Relaxed crystal structures

Co7Al (Im-3m), relaxed in r2SCAN:
{"group": "Im-3m", "cell": {"a": 5.64}, "sites": [["Al", "2a", 0, 0, 0], ["Co", "6b", 0, 0.5, 0.5], ["Co", "8c", 0.25, 0.25, 0.25]]}

Co6PtAl (R-3m), relaxed in r2SCAN:
{"group": "R-3m", "cell": {"a": 8.219, "c": 4.944}, "sites": [["Al", "3a", 0, 0, 0], ["Pt", "3b", 0, 0, 0.5], ["Co", "9e", 0.5, 0, 0], ["Co", "9d", 0.5, 0, 0.5]]}

Co6ZnAl (P4/mmm), relaxed in r2SCAN:
{"group": "P4/mmm", "cell": {"a": 4.001, "c": 5.67}, "sites": [["Al", "1a", 0, 0, 0], ["Zn", "1d", 0.5, 0.5, 0.5], ["Co", "1c", 0.5, 0.5, 0], ["Co", "1b", 0, 0, 0.5], ["Co", "4i", 0, 0.5, 0.2485]]}

Co7Ni2Al (P4/mmm), relaxed in r2SCAN:
{"group": "P4/mmm", "cell": {"a": 2.829, "c": 13.893}, "sites": [["Al", "1a", 0, 0, 0], ["Ni", "2h", 0.5, 0.5, 0.1016], ["Co", "2g", 0, 0, 0.206], ["Co", "2h", 0.5, 0.5, 0.298], ["Co", "2g", 0, 0, 0.4012], ["Co", "1d", 0.5, 0.5, 0.5]]}

Co6AgAl (R-3m), relaxed in r2SCAN:
{"group": "R-3m", "cell": {"a": 8.205, "c": 4.997}, "sites": [["Al", "3a", 0, 0, 0], ["Ag", "3b", 0, 0, 0.5], ["Co", "9e", 0.5, 0, 0], ["Co", "9d", 0.5, 0, 0.5]]}

Co9Al (P4/m), relaxed in r2SCAN:
{"group": "P4/m", "cell": {"a": 6.284, "c": 2.826}, "sites": [["Al", "1a", 0, 0, 0], ["Co", "4j", 0.3958, 0.2022, 0], ["Co", "4k", 0.1006, 0.3071, 0.5], ["Co", "1d", 0.5, 0.5, 0.5]]}

Co7Ni2Al (P2/m), relaxed in r2SCAN:
{"group": "P2/m", "cell": {"a": 6.14, "b": 2.905, "c": 6.232, "beta": 92.13}, "sites": [["Al", "1a", 0, 0, 0], ["Co", "2m", 0.4044, 0, 0.2004], ["Co", "2m", 0.8034, 0, 0.4015], ["Ni", "2n", 0.1012, 0.5, 0.2955], ["Co", "2n", 0.6968, 0.5, 0.105], ["Co", "1h", 0.5, 0.5, 0.5]]}

YCo10Al2 (Immm), relaxed in r2SCAN:
{"group": "Immm", "cell": {"a": 8.436, "b": 8.302, "c": 4.669}, "sites": [["Y", "2a", 0, 0, 0], ["Al", "4e", 0.3499, 0, 0], ["Co", "8k", 0.25, 0.25, 0.25], ["Co", "4g", 0, 0.3608, 0], ["Co", "4f", 0.2786, 0.5, 0], ["Co", "4h", 0, 0.236, 0.5]]}
